Relaxed structures from a DFT study of the fcc Ir(111) / 6.9 S atoms per nm² / fcc Ir(111) junction

They can include metastable forms and reference structures, such as a clean host or a free molecule. Learned potentials proposed many of the starting structures, and made any amorphous part.

The stack (Ir94S4), relaxed in r2SCAN under constraints:
98
Lattice="8.1564 0 0 -4.0782 7.0637 0 0 0 36" pbc="T T F"
Ir 0 1.57 6.5
Ir 2.719 1.57 6.5
Ir 5.438 1.57 6.5
Ir -1.359 3.924 6.5
Ir 1.359 3.924 6.5
Ir 4.078 3.924 6.5
Ir -2.719 6.279 6.5
Ir 0 6.279 6.5
Ir 2.719 6.279 6.5
Ir 1.359 0.785 8.72
Ir 4.078 0.785 8.72
Ir 6.797 0.785 8.72
Ir 0 3.139 8.72
Ir 2.719 3.139 8.72
Ir 5.438 3.139 8.72
Ir -1.359 5.494 8.72
Ir 1.359 5.494 8.72
Ir 4.078 5.494 8.72
Ir 0.006 0.005 10.929
Ir 2.723 0.001 10.926
Ir 4.079 2.349 10.913
Ir 1.357 2.358 10.933
Ir 6.792 2.356 10.931
Ir -0.003 4.708 10.923
Ir 2.714 4.711 10.905
Ir 5.433 4.715 10.907
Ir 1.36 7.059 10.926
Ir 2.726 1.564 13.147
Ir 5.434 1.555 13.132
Ir -1.364 3.924 13.127
Ir 1.344 3.926 13.147
Ir 4.071 3.92 13.116
Ir 2.711 6.27 13.14
Ir 0.007 1.562 13.154
Ir -2.717 6.279 13.158
Ir -0.023 6.284 13.177
Ir 6.802 0.779 15.345
Ir -0.002 3.112 15.321
Ir 5.423 3.122 15.278
Ir 2.7 3.156 15.338
Ir 4.056 5.461 15.318
Ir 1.404 0.738 15.369
Ir -1.378 5.446 15.426
Ir 1.325 5.539 15.363
Ir 4.077 0.794 15.457
S 1.029 0.506 17.616
S 4.457 1.459 17.616
Ir 6.671 2.376 17.616
Ir 1.239 2.778 17.616
Ir 4.138 3.836 17.616
S -1.82 4.716 17.616
S 1.236 5.079 17.617
Ir 3.124 6.396 17.613
Ir 4.075 0.793 19.775
Ir -1.38 5.444 19.806
Ir 1.402 0.736 19.862
Ir 6.8 0.776 19.885
Ir -0.004 3.11 19.91
Ir 2.698 3.155 19.894
Ir 1.322 5.536 19.871
Ir 4.052 5.461 19.912
Ir 5.421 3.121 19.954
Ir 0.004 1.561 22.077
Ir 2.723 1.563 22.084
Ir 5.431 1.554 22.1
Ir -1.366 3.923 22.104
Ir 1.342 3.925 22.086
Ir 4.069 3.919 22.116
Ir -2.719 6.278 22.074
Ir -0.026 6.283 22.056
Ir 2.709 6.269 22.091
Ir 0.004 0.004 24.303
Ir 2.72 0 24.306
Ir 4.077 2.348 24.319
Ir 1.355 2.357 24.299
Ir 6.79 2.355 24.301
Ir -0.005 4.707 24.309
Ir 2.712 4.71 24.327
Ir 5.431 4.714 24.325
Ir 1.358 7.058 24.306
Ir 1.357 0.784 26.512
Ir 4.076 0.784 26.512
Ir 6.795 0.784 26.512
Ir -0.002 3.138 26.512
Ir 2.716 3.138 26.512
Ir 5.435 3.138 26.512
Ir -1.362 5.493 26.512
Ir 1.357 5.493 26.512
Ir 4.076 5.493 26.512
Ir -0.002 1.569 28.732
Ir 2.716 1.569 28.732
Ir 5.435 1.569 28.732
Ir -1.362 3.923 28.732
Ir 1.357 3.923 28.732
Ir 4.076 3.923 28.732
Ir -2.721 6.278 28.732
Ir -0.002 6.278 28.732
Ir 2.716 6.278 28.732

The stack (Ir94S4), relaxed in r2SCAN under constraints:
98
Lattice="8.1564 0 0 -4.0782 7.0637 0 0 0 36" pbc="T T F"
Ir 0 1.57 6.5
Ir 2.719 1.57 6.5
Ir 5.438 1.57 6.5
Ir -1.359 3.924 6.5
Ir 1.359 3.924 6.5
Ir 4.078 3.924 6.5
Ir -2.719 6.279 6.5
Ir 0 6.279 6.5
Ir 2.719 6.279 6.5
Ir 1.359 0.785 8.72
Ir 4.078 0.785 8.72
Ir 6.797 0.785 8.72
Ir 0 3.139 8.72
Ir 2.719 3.139 8.72
Ir 5.438 3.139 8.72
Ir -1.359 5.494 8.72
Ir 1.359 5.494 8.72
Ir 4.078 5.494 8.72
Ir 5.434 0.003 10.926
Ir 4.077 2.35 10.905
Ir -1.352 2.358 10.929
Ir 1.361 2.351 10.933
Ir 0.003 4.712 10.926
Ir 2.714 4.713 10.914
Ir 5.441 4.702 10.907
Ir -1.363 7.062 10.923
Ir 4.077 7.059 10.932
Ir 2.713 1.556 13.147
Ir 5.426 1.568 13.141
Ir 1.357 3.933 13.148
Ir 4.07 3.921 13.116
Ir -2.722 6.275 13.128
Ir 2.704 6.283 13.132
Ir -0.004 1.579 13.155
Ir -1.358 3.926 13.159
Ir -0.008 6.257 13.177
Ir 1.333 0.797 15.321
Ir 6.792 0.793 15.347
Ir 2.723 3.115 15.338
Ir 5.397 3.137 15.319
Ir 4.054 5.49 15.279
Ir 4.098 0.734 15.364
Ir -0.019 3.202 15.372
Ir -1.412 5.503 15.427
Ir 1.365 5.489 15.458
S 3.653 0.886 17.618
Ir 5.738 1.863 17.616
Ir 1.663 2.041 17.615
S -0.41 2.995 17.619
Ir 4.03 4.021 17.618
S -2.265 5.486 17.618
S 2.13 5.487 17.618
Ir 4.031 6.946 17.618
Ir -1.416 5.504 19.809
Ir 1.361 5.491 19.777
Ir 4.093 0.735 19.873
Ir 1.329 0.8 19.912
Ir 6.788 0.795 19.888
Ir 2.718 3.117 19.897
Ir 5.393 3.138 19.915
Ir -0.025 3.205 19.866
Ir 4.05 5.492 19.957
Ir -0.009 1.582 22.08
Ir 2.707 1.558 22.088
Ir 5.421 1.57 22.095
Ir -1.364 3.928 22.077
Ir 1.352 3.936 22.088
Ir 4.065 3.923 22.119
Ir -2.727 6.278 22.107
Ir -0.013 6.259 22.059
Ir 2.698 6.286 22.103
Ir 2.71 0.001 24.312
Ir 5.428 0.006 24.309
Ir -1.358 2.36 24.306
Ir 1.355 2.354 24.302
Ir 4.071 2.352 24.33
Ir -0.003 4.715 24.309
Ir 2.708 4.715 24.322
Ir 5.435 4.705 24.328
Ir 4.071 7.062 24.304
Ir 1.353 0.788 26.515
Ir 4.072 0.788 26.515
Ir 6.791 0.788 26.515
Ir -0.006 3.143 26.515
Ir 2.713 3.143 26.515
Ir 5.431 3.143 26.515
Ir -1.366 5.497 26.515
Ir 1.353 5.497 26.515
Ir 4.072 5.497 26.515
Ir -0.006 1.573 28.735
Ir 2.713 1.573 28.735
Ir 5.431 1.573 28.735
Ir -1.366 3.927 28.735
Ir 1.353 3.927 28.735
Ir 4.072 3.927 28.735
Ir -2.725 6.282 28.735
Ir -0.006 6.282 28.735
Ir 2.713 6.282 28.735

The stack (Ir95S4), relaxed in r2SCAN under constraints:
99
Lattice="8.1564 0 0 -4.0782 7.0637 0 0 0 36" pbc="T T F"
Ir 0 1.57 6.5
Ir 2.719 1.57 6.5
Ir 5.438 1.57 6.5
Ir -1.359 3.924 6.5
Ir 1.359 3.924 6.5
Ir 4.078 3.924 6.5
Ir -2.719 6.279 6.5
Ir 0 6.279 6.5
Ir 2.719 6.279 6.5
Ir 1.359 0.785 8.72
Ir 4.078 0.785 8.72
Ir 6.797 0.785 8.72
Ir 0 3.139 8.72
Ir 2.719 3.139 8.72
Ir 5.438 3.139 8.72
Ir -1.359 5.494 8.72
Ir 1.359 5.494 8.72
Ir 4.078 5.494 8.72
Ir 0.003 0.003 10.921
Ir 6.79 2.347 10.916
Ir 1.363 2.351 10.933
Ir 4.078 2.35 10.918
Ir -0.001 4.705 10.931
Ir 2.717 4.706 10.911
Ir 5.434 4.707 10.916
Ir -1.36 7.062 10.922
Ir 1.364 7.063 10.922
Ir -0.007 1.565 13.134
Ir -1.359 3.911 13.131
Ir 1.35 3.909 13.149
Ir 4.076 3.916 13.144
Ir -2.727 6.269 13.141
Ir -0.006 6.288 13.137
Ir 2.721 6.281 13.135
Ir 2.731 1.568 13.154
Ir 5.435 1.559 13.153
Ir 1.355 0.767 15.307
Ir 5.405 3.128 15.319
Ir -1.373 5.474 15.327
Ir 1.335 5.5 15.295
Ir 6.809 0.764 15.379
Ir 0.035 3.098 15.367
Ir 2.682 3.164 15.382
Ir 4.005 5.508 15.366
Ir 4.081 0.805 15.485
S -1.949 4.511 17.325
S 1.251 0.61 17.636
S 1.235 5.325 17.649
S 4.542 1.618 17.688
Ir -1.34 2.321 17.69
Ir 4.009 3.94 17.704
Ir 1.322 2.98 17.757
Ir -0.825 6.451 17.761
Ir 3.25 6.576 17.75
Ir 4.151 0.927 19.88
Ir 6.889 0.93 20.017
Ir 2.767 3.319 20.023
Ir 5.506 3.312 20.044
Ir 1.431 0.955 20.057
Ir 0.059 3.288 20.056
Ir 4.153 5.626 20.054
Ir 1.44 5.672 20.066
Ir -1.285 5.648 20.159
Ir 2.808 1.731 22.239
Ir 5.51 1.723 22.232
Ir 1.424 4.084 22.238
Ir -2.658 6.447 22.245
Ir 0.069 1.73 22.251
Ir -1.294 4.067 22.27
Ir 4.152 4.073 22.251
Ir 0.081 6.449 22.254
Ir 2.802 6.438 22.26
Ir 0.074 0.165 24.471
Ir 2.795 0.16 24.469
Ir 5.513 0.158 24.458
Ir -1.287 2.503 24.483
Ir 1.438 2.518 24.459
Ir 4.152 2.511 24.469
Ir -2.647 4.873 24.485
Ir 0.07 4.865 24.473
Ir 2.793 4.862 24.481
Ir 1.434 0.944 26.674
Ir 4.152 0.944 26.674
Ir 6.871 0.944 26.674
Ir 0.074 3.299 26.674
Ir 2.793 3.299 26.674
Ir 5.512 3.299 26.674
Ir -1.285 5.653 26.674
Ir 1.434 5.653 26.674
Ir 4.152 5.653 26.674
Ir 0.074 1.729 28.894
Ir 2.793 1.729 28.894
Ir 5.512 1.729 28.894
Ir -1.285 4.084 28.894
Ir 1.434 4.084 28.894
Ir 4.152 4.084 28.894
Ir -2.645 6.438 28.894
Ir 0.074 6.438 28.894
Ir 2.793 6.438 28.894

The stack (Ir93S4), relaxed in r2SCAN under constraints:
97
Lattice="8.1564 0 0 -4.0782 7.0637 0 0 0 36" pbc="T T F"
Ir 0 1.57 6.5
Ir 2.719 1.57 6.5
Ir 5.438 1.57 6.5
Ir -1.359 3.924 6.5
Ir 1.359 3.924 6.5
Ir 4.078 3.924 6.5
Ir -2.719 6.279 6.5
Ir 0 6.279 6.5
Ir 2.719 6.279 6.5
Ir 1.359 0.785 8.72
Ir 4.078 0.785 8.72
Ir 6.797 0.785 8.72
Ir 0 3.139 8.72
Ir 2.719 3.139 8.72
Ir 5.438 3.139 8.72
Ir -1.359 5.494 8.72
Ir 1.359 5.494 8.72
Ir 4.078 5.494 8.72
Ir 2.713 0.002 10.922
Ir 8.154 0 10.928
Ir 1.35 2.347 10.9
Ir 4.078 2.351 10.935
Ir 6.794 2.35 10.931
Ir -2.72 4.71 10.919
Ir -0.004 4.711 10.894
Ir 2.718 4.705 10.927
Ir 1.356 7.063 10.931
Ir 2.708 1.561 13.131
Ir 5.44 1.563 13.138
Ir -1.364 3.932 13.139
Ir 1.356 3.922 13.106
Ir 4.086 3.936 13.122
Ir -0.012 6.28 13.126
Ir -0.01 1.551 13.178
Ir -2.725 6.285 13.204
Ir 2.736 6.288 13.154
Ir 4.092 0.781 15.321
Ir 5.435 3.142 15.29
Ir 0.026 3.173 15.28
Ir 2.724 3.154 15.278
Ir 1.355 5.491 15.281
Ir -1.372 5.475 15.428
Ir 1.377 0.805 15.463
Ir 6.813 0.796 15.456
Ir 4.092 5.496 15.463
S 1.75 1.598 17.571
S 6.44 1.775 17.571
Ir 4.072 2.399 17.571
Ir 1.35 3.999 17.571
S 3.735 4.765 17.571
S -0.627 5.345 17.571
Ir 1.12 6.878 17.571
Ir 1.377 0.805 19.68
Ir 6.813 0.796 19.687
Ir -1.372 5.475 19.715
Ir 4.093 5.496 19.68
Ir 4.093 0.781 19.822
Ir 5.435 3.142 19.853
Ir 0.026 3.173 19.862
Ir 2.724 3.154 19.865
Ir 1.355 5.491 19.862
Ir -2.724 6.286 21.939
Ir -0.009 1.551 21.965
Ir 2.708 1.561 22.012
Ir 5.44 1.563 22.005
Ir -1.364 3.932 22.004
Ir 1.356 3.922 22.037
Ir 4.086 3.936 22.021
Ir -0.012 6.28 22.017
Ir 2.736 6.288 21.988
Ir 2.714 0.002 24.22
Ir 8.154 0 24.215
Ir 1.351 2.347 24.243
Ir 4.078 2.351 24.208
Ir 6.794 2.351 24.211
Ir -2.72 4.711 24.223
Ir -0.004 4.711 24.249
Ir 2.718 4.705 24.215
Ir 1.356 7.063 24.211
Ir 1.36 0.785 26.422
Ir 4.078 0.785 26.422
Ir 6.797 0.785 26.422
Ir 0 3.14 26.422
Ir 2.719 3.14 26.422
Ir 5.438 3.14 26.422
Ir -1.359 5.494 26.422
Ir 1.36 5.494 26.422
Ir 4.078 5.494 26.422
Ir 0 1.57 28.642
Ir 2.719 1.57 28.642
Ir 5.438 1.57 28.642
Ir -1.359 3.924 28.642
Ir 1.36 3.924 28.642
Ir 4.078 3.924 28.642
Ir -2.719 6.279 28.642
Ir 0 6.279 28.642
Ir 2.719 6.279 28.642

The stack (Ir95S4), relaxed in r2SCAN under constraints:
99
Lattice="8.1564 0 0 -4.0782 7.0637 0 0 0 36" pbc="T T F"
Ir 0 1.57 6.5
Ir 2.719 1.57 6.5
Ir 5.438 1.57 6.5
Ir -1.359 3.924 6.5
Ir 1.359 3.924 6.5
Ir 4.078 3.924 6.5
Ir -2.719 6.279 6.5
Ir 0 6.279 6.5
Ir 2.719 6.279 6.5
Ir 1.359 0.785 8.72
Ir 4.078 0.785 8.72
Ir 6.797 0.785 8.72
Ir 0 3.139 8.72
Ir 2.719 3.139 8.72
Ir 5.438 3.139 8.72
Ir -1.359 5.494 8.72
Ir 1.359 5.494 8.72
Ir 4.078 5.494 8.72
Ir -0.001 0.003 10.915
Ir 2.717 0.003 10.915
Ir 1.358 2.365 10.923
Ir 4.076 2.35 10.931
Ir 6.797 2.35 10.932
Ir -0.01 4.717 10.912
Ir 2.726 4.716 10.913
Ir 5.437 4.704 10.926
Ir 1.358 7.058 10.921
Ir 5.435 1.551 13.138
Ir -1.364 3.921 13.144
Ir 1.357 3.925 13.123
Ir 4.075 3.92 13.144
Ir -2.722 6.273 13.136
Ir 0 1.573 13.158
Ir 2.713 1.573 13.158
Ir -0.004 6.28 13.152
Ir 2.717 6.28 13.152
Ir 1.357 0.757 15.319
Ir 5.434 3.128 15.313
Ir 0.01 3.152 15.339
Ir 2.702 3.152 15.339
Ir 1.355 5.433 15.334
Ir 4.067 0.759 15.403
Ir 6.801 0.757 15.402
Ir -1.364 5.473 15.363
Ir 4.077 5.474 15.363
S 4.327 0.166 17.689
S 6.539 0.168 17.689
S 1.354 1.122 17.69
Ir -0.688 2.271 17.689
Ir 3.398 2.271 17.689
S 5.433 3.405 17.69
Ir -0.016 4.975 17.69
Ir 2.732 4.979 17.69
Ir -2.724 5.668 17.688
Ir 4.067 0.761 19.976
Ir 6.801 0.759 19.976
Ir 0.01 3.155 20.039
Ir 2.702 3.154 20.038
Ir 1.355 5.435 20.045
Ir -1.365 5.475 20.015
Ir 4.078 5.476 20.015
Ir 1.357 0.759 20.06
Ir 5.434 3.13 20.066
Ir -0.001 1.575 22.22
Ir 2.713 1.575 22.22
Ir 5.435 1.553 22.24
Ir -1.364 3.923 22.234
Ir 4.075 3.922 22.234
Ir -2.722 6.275 22.242
Ir -0.004 6.282 22.226
Ir 2.717 6.282 22.226
Ir 1.357 3.927 22.254
Ir 4.076 2.352 24.447
Ir 6.797 2.352 24.446
Ir -0.002 0.005 24.463
Ir 2.717 0.005 24.463
Ir 1.358 2.367 24.454
Ir -0.01 4.719 24.466
Ir 2.726 4.718 24.465
Ir 5.436 4.706 24.452
Ir 1.357 7.06 24.457
Ir 1.359 0.787 26.658
Ir 4.078 0.787 26.658
Ir 6.796 0.787 26.658
Ir -0.001 3.141 26.658
Ir 2.718 3.141 26.658
Ir 5.437 3.141 26.658
Ir -1.36 5.496 26.658
Ir 1.359 5.496 26.658
Ir 4.078 5.496 26.658
Ir -0.001 1.572 28.878
Ir 2.718 1.572 28.878
Ir 5.437 1.572 28.878
Ir -1.36 3.926 28.878
Ir 1.359 3.926 28.878
Ir 4.078 3.926 28.878
Ir -2.719 6.281 28.878
Ir -0.001 6.281 28.878
Ir 2.718 6.281 28.878

The stack (Ir94S4), relaxed in r2SCAN under constraints:
98
Lattice="8.1564 0 0 -4.0782 7.0637 0 0 0 36" pbc="T T F"
Ir 0 1.57 6.5
Ir 2.719 1.57 6.5
Ir 5.438 1.57 6.5
Ir -1.359 3.924 6.5
Ir 1.359 3.924 6.5
Ir 4.078 3.924 6.5
Ir -2.719 6.279 6.5
Ir 0 6.279 6.5
Ir 2.719 6.279 6.5
Ir 1.359 0.785 8.72
Ir 4.078 0.785 8.72
Ir 6.797 0.785 8.72
Ir 0 3.139 8.72
Ir 2.719 3.139 8.72
Ir 5.438 3.139 8.72
Ir -1.359 5.494 8.72
Ir 1.359 5.494 8.72
Ir 4.078 5.494 8.72
Ir 2.716 -0.001 10.925
Ir 5.434 0.004 10.925
Ir 4.077 2.35 10.905
Ir -1.352 2.357 10.928
Ir 1.362 2.351 10.933
Ir 0.003 4.713 10.925
Ir 2.716 4.714 10.911
Ir 5.44 4.703 10.908
Ir 4.077 7.059 10.931
Ir 2.713 1.558 13.149
Ir 5.425 1.568 13.142
Ir 1.36 3.935 13.144
Ir 4.068 3.921 13.117
Ir -2.72 6.28 13.131
Ir 2.705 6.282 13.131
Ir -0.002 1.58 13.155
Ir -1.363 3.929 13.151
Ir -0.007 6.258 13.176
Ir 1.34 0.805 15.338
Ir 6.8 0.786 15.343
Ir 2.72 3.114 15.348
Ir 5.396 3.136 15.315
Ir -0.024 3.202 15.348
Ir 4.058 5.489 15.279
Ir 4.1 0.73 15.369
Ir -1.408 5.5 15.425
Ir 1.369 5.486 15.456
S 3.665 0.892 17.613
Ir 5.743 1.86 17.614
S -0.41 2.984 17.58
Ir 4.047 4.021 17.633
S -2.243 5.476 17.609
S 2.147 5.48 17.606
Ir 4.048 6.937 17.611
Ir 1.671 2.032 17.665
Ir 1.382 5.48 19.734
Ir 4.087 0.702 19.843
Ir 0.069 3.173 19.807
Ir -1.382 5.462 19.758
Ir 1.336 0.75 19.929
Ir 6.824 0.789 19.876
Ir 2.752 3.116 19.887
Ir 5.448 3.106 19.903
Ir 4.078 5.47 19.954
Ir 0.021 4.693 22.034
Ir -1.325 2.34 22.083
Ir 1.37 2.331 22.095
Ir 4.106 2.316 22.083
Ir -2.686 4.696 22.113
Ir 2.73 4.68 22.112
Ir -1.319 7.026 22.075
Ir 1.379 7.026 22.087
Ir 4.085 7.033 22.121
Ir 1.385 0.754 24.328
Ir 4.097 0.753 24.321
Ir 6.811 0.763 24.324
Ir 0.017 3.107 24.319
Ir 2.742 3.107 24.319
Ir 5.456 3.11 24.323
Ir -1.339 5.466 24.32
Ir 1.377 5.458 24.312
Ir 4.093 5.461 24.331
Ir 0.021 1.543 26.513
Ir 2.74 1.543 26.513
Ir 5.459 1.543 26.513
Ir -1.338 3.898 26.513
Ir 1.381 3.898 26.513
Ir 4.1 3.898 26.513
Ir -2.697 6.252 26.513
Ir 0.021 6.252 26.513
Ir 2.74 6.252 26.513
Ir -1.338 2.328 28.733
Ir 1.381 2.328 28.733
Ir 4.1 2.328 28.733
Ir -2.697 4.683 28.733
Ir 0.021 4.683 28.733
Ir 2.74 4.683 28.733
Ir -4.057 7.037 28.733
Ir -1.338 7.037 28.733
Ir 1.381 7.037 28.733

The stack (Ir93S4), relaxed in r2SCAN under constraints:
97
Lattice="8.1564 0 0 -4.0782 7.0637 0 0 0 36" pbc="T T F"
Ir 0 1.57 6.5
Ir 2.719 1.57 6.5
Ir 5.438 1.57 6.5
Ir -1.359 3.924 6.5
Ir 1.359 3.924 6.5
Ir 4.078 3.924 6.5
Ir -2.719 6.279 6.5
Ir 0 6.279 6.5
Ir 2.719 6.279 6.5
Ir 1.359 0.785 8.72
Ir 4.078 0.785 8.72
Ir 6.797 0.785 8.72
Ir 0 3.139 8.72
Ir 2.719 3.139 8.72
Ir 5.438 3.139 8.72
Ir -1.359 5.494 8.72
Ir 1.359 5.494 8.72
Ir 4.078 5.494 8.72
Ir 2.712 -0.001 10.927
Ir 5.443 -0.001 10.927
Ir 1.355 2.349 10.927
Ir 6.797 2.349 10.928
Ir 4.076 2.353 10.928
Ir -0.002 4.708 10.892
Ir 2.721 4.714 10.927
Ir 5.433 4.712 10.928
Ir 4.077 7.063 10.902
Ir 2.71 1.565 13.137
Ir 5.44 1.564 13.137
Ir -1.372 3.917 13.121
Ir 1.366 3.918 13.124
Ir 4.075 3.929 13.137
Ir -0.002 6.288 13.124
Ir -0.004 1.549 13.157
Ir -2.738 6.286 13.157
Ir 2.734 6.288 13.158
Ir -0.004 3.114 15.284
Ir -1.384 5.503 15.284
Ir 1.379 5.505 15.284
Ir 4.076 0.765 15.384
Ir 2.7 3.147 15.384
Ir 5.45 3.146 15.385
Ir 1.333 0.77 15.509
Ir 6.817 0.771 15.509
Ir 4.076 5.519 15.509
S 4.075 2.353 17.05
Ir -1.261 3.981 17.405
Ir 1.255 3.981 17.404
Ir -0.003 6.16 17.404
S 1.523 0.879 17.766
S 6.63 0.878 17.767
S 4.076 5.303 17.767
Ir 0 0 19.292
Ir 4.076 2.353 19.408
Ir 2.755 0.016 19.508
Ir 5.396 0.016 19.506
Ir 1.391 2.378 19.508
Ir 6.759 2.377 19.509
Ir 2.712 4.665 19.506
Ir 5.438 4.664 19.509
Ir -0.002 4.708 19.565
Ir -0.003 1.559 21.731
Ir -2.729 6.281 21.731
Ir 2.723 6.281 21.733
Ir 2.727 1.574 21.755
Ir 5.424 1.574 21.755
Ir -1.368 3.919 21.757
Ir 1.36 3.921 21.757
Ir 4.075 3.91 21.755
Ir -0.002 6.281 21.757
Ir 1.353 0.781 23.946
Ir 6.796 0.781 23.947
Ir 4.074 5.495 23.947
Ir 4.074 0.78 23.966
Ir -0.005 3.134 23.979
Ir 2.712 3.138 23.966
Ir 5.435 3.138 23.965
Ir -1.366 5.492 23.979
Ir 1.359 5.494 23.978
Ir 1.354 2.351 26.163
Ir 4.073 2.351 26.163
Ir 6.791 2.351 26.163
Ir -0.006 4.706 26.163
Ir 2.713 4.706 26.163
Ir 5.432 4.706 26.163
Ir -1.365 7.06 26.163
Ir 1.354 7.06 26.163
Ir 4.073 7.06 26.163
Ir -0.006 1.566 28.383
Ir 2.713 1.566 28.383
Ir 5.432 1.566 28.383
Ir -1.365 3.921 28.383
Ir 1.354 3.921 28.383
Ir 4.073 3.921 28.383
Ir -2.724 6.276 28.383
Ir -0.006 6.276 28.383
Ir 2.713 6.276 28.383

The stack (Ir93S4), relaxed in r2SCAN under constraints:
97
Lattice="8.1564 0 0 -4.0782 7.0637 0 0 0 36" pbc="T T F"
Ir 0 1.57 6.5
Ir 2.719 1.57 6.5
Ir 5.438 1.57 6.5
Ir -1.359 3.924 6.5
Ir 1.359 3.924 6.5
Ir 4.078 3.924 6.5
Ir -2.719 6.279 6.5
Ir 0 6.279 6.5
Ir 2.719 6.279 6.5
Ir 1.359 0.785 8.72
Ir 4.078 0.785 8.72
Ir 6.797 0.785 8.72
Ir 0 3.139 8.72
Ir 2.719 3.139 8.72
Ir 5.438 3.139 8.72
Ir -1.359 5.494 8.72
Ir 1.359 5.494 8.72
Ir 4.078 5.494 8.72
Ir 1.356 2.356 10.934
Ir 4.08 2.355 10.935
Ir 6.795 2.355 10.893
Ir -0.002 4.708 10.893
Ir 2.718 4.713 10.935
Ir 5.437 4.707 10.893
Ir -1.36 7.06 10.934
Ir 1.362 7.061 10.935
Ir 4.073 7.061 10.935
Ir -0.021 1.571 13.14
Ir 2.716 1.568 13.121
Ir 5.453 1.571 13.139
Ir -1.36 3.924 13.089
Ir 1.346 3.936 13.139
Ir 4.087 3.937 13.139
Ir -2.728 6.26 13.14
Ir 0.004 6.261 13.139
Ir 2.716 6.277 13.194
Ir 1.343 0.775 15.308
Ir 4.089 0.777 15.307
Ir 2.717 3.153 15.307
Ir 0.022 3.125 15.373
Ir 5.412 3.125 15.373
Ir -1.361 5.519 15.373
Ir 6.795 0.765 15.499
Ir 1.375 5.503 15.503
Ir 4.06 5.502 15.499
S -1.361 3.923 17.046
Ir 2.718 0.109 17.428
Ir 1.454 2.299 17.428
Ir 3.982 2.299 17.429
S 6.795 0.979 17.774
S 1.187 5.394 17.773
S 4.246 5.394 17.774
Ir 2.714 6.276 19.303
Ir -1.361 3.923 19.417
Ir -0.001 1.609 19.529
Ir 5.436 1.611 19.53
Ir 1.321 3.901 19.53
Ir 4.114 3.902 19.531
Ir -2.685 6.257 19.529
Ir -0.039 6.256 19.53
Ir 2.717 1.568 19.584
Ir 2.717 4.717 21.747
Ir 1.366 7.058 21.747
Ir 4.069 7.058 21.749
Ir -1.361 2.365 21.774
Ir 1.353 2.355 21.775
Ir 4.084 2.357 21.775
Ir -2.71 4.702 21.774
Ir -0.012 4.701 21.775
Ir -1.362 7.057 21.775
Ir 1.355 0.782 23.995
Ir 4.081 0.783 23.995
Ir 6.796 0.781 23.966
Ir 0.002 3.137 23.984
Ir 2.719 3.141 23.995
Ir 5.436 3.138 23.983
Ir -1.36 5.496 23.984
Ir 1.361 5.494 23.964
Ir 4.075 5.494 23.966
Ir 0.001 1.57 26.181
Ir 2.72 1.57 26.181
Ir 5.438 1.57 26.181
Ir -1.359 3.924 26.181
Ir 1.36 3.924 26.181
Ir 4.079 3.924 26.181
Ir -2.718 6.279 26.181
Ir 0.001 6.279 26.181
Ir 2.72 6.279 26.181
Ir 0.001 0 28.4
Ir 2.72 0 28.4
Ir 5.438 0 28.4
Ir -1.359 2.355 28.4
Ir 1.36 2.355 28.4
Ir 4.079 2.355 28.4
Ir -2.718 4.709 28.4
Ir 0.001 4.709 28.4
Ir 2.72 4.709 28.4

The stack (Ir94S4), relaxed in r2SCAN under constraints:
98
Lattice="8.1564 0 0 -4.0782 7.0637 0 0 0 36" pbc="T T F"
Ir 0 1.57 6.5
Ir 2.719 1.57 6.5
Ir 5.438 1.57 6.5
Ir -1.359 3.924 6.5
Ir 1.359 3.924 6.5
Ir 4.078 3.924 6.5
Ir -2.719 6.279 6.5
Ir 0 6.279 6.5
Ir 2.719 6.279 6.5
Ir 1.359 0.785 8.72
Ir 4.078 0.785 8.72
Ir 6.797 0.785 8.72
Ir 0 3.139 8.72
Ir 2.719 3.139 8.72
Ir 5.438 3.139 8.72
Ir -1.359 5.494 8.72
Ir 1.359 5.494 8.72
Ir 4.078 5.494 8.72
Ir -0.001 0.006 10.91
Ir 2.717 0.006 10.909
Ir 1.359 2.356 10.936
Ir 4.08 2.359 10.917
Ir 6.792 2.359 10.917
Ir -0.002 4.71 10.928
Ir 2.717 4.71 10.929
Ir 5.436 4.709 10.933
Ir 1.358 7.049 10.913
Ir -0.007 1.577 13.149
Ir 2.72 1.578 13.149
Ir 5.435 1.551 13.143
Ir -1.361 3.918 13.14
Ir 4.073 3.916 13.139
Ir -2.721 6.298 13.129
Ir -0.006 6.273 13.147
Ir 2.72 6.275 13.146
Ir 1.357 3.927 13.159
Ir 1.356 0.782 15.298
Ir 5.433 3.119 15.281
Ir -1.38 5.479 15.349
Ir 1.356 5.486 15.338
Ir 4.091 5.48 15.346
Ir 4.083 0.791 15.379
Ir 6.787 0.793 15.379
Ir 0.003 3.094 15.4
Ir 2.709 3.094 15.4
S 3.571 0.536 17.667
S 7.294 0.533 17.667
S -0.572 3.24 17.666
S 3.285 3.234 17.666
Ir 5.434 4.136 17.665
Ir 0.037 5.413 17.668
Ir 2.68 5.41 17.668
Ir -2.722 6.804 17.668
Ir 0.003 3.098 19.932
Ir 2.709 3.098 19.932
Ir 1.355 0.786 20.036
Ir 4.083 0.794 19.954
Ir 6.786 0.796 19.954
Ir -1.38 5.483 19.985
Ir 1.356 5.49 19.996
Ir 4.091 5.484 19.988
Ir 5.433 3.123 20.051
Ir -0.007 1.581 22.184
Ir 2.72 1.582 22.184
Ir 5.435 1.555 22.189
Ir -1.361 3.922 22.193
Ir 1.356 3.931 22.174
Ir 4.073 3.92 22.193
Ir -2.721 6.303 22.205
Ir -0.007 6.277 22.187
Ir 2.72 6.279 22.187
Ir -0.001 0.01 24.423
Ir 2.717 0.01 24.423
Ir -1.364 2.364 24.415
Ir 1.358 2.36 24.397
Ir 4.08 2.363 24.416
Ir -2.721 4.713 24.399
Ir -0.003 4.714 24.405
Ir 2.717 4.714 24.404
Ir 1.358 7.053 24.419
Ir 1.359 0.789 26.612
Ir 4.078 0.789 26.612
Ir 6.797 0.789 26.612
Ir 0 3.144 26.612
Ir 2.719 3.144 26.612
Ir 5.438 3.144 26.612
Ir -1.359 5.498 26.612
Ir 1.359 5.498 26.612
Ir 4.078 5.498 26.612
Ir 0 1.574 28.832
Ir 2.719 1.574 28.832
Ir 5.438 1.574 28.832
Ir -1.359 3.928 28.832
Ir 1.359 3.928 28.832
Ir 4.078 3.928 28.832
Ir -2.719 6.283 28.832
Ir 0 6.283 28.832
Ir 2.719 6.283 28.832
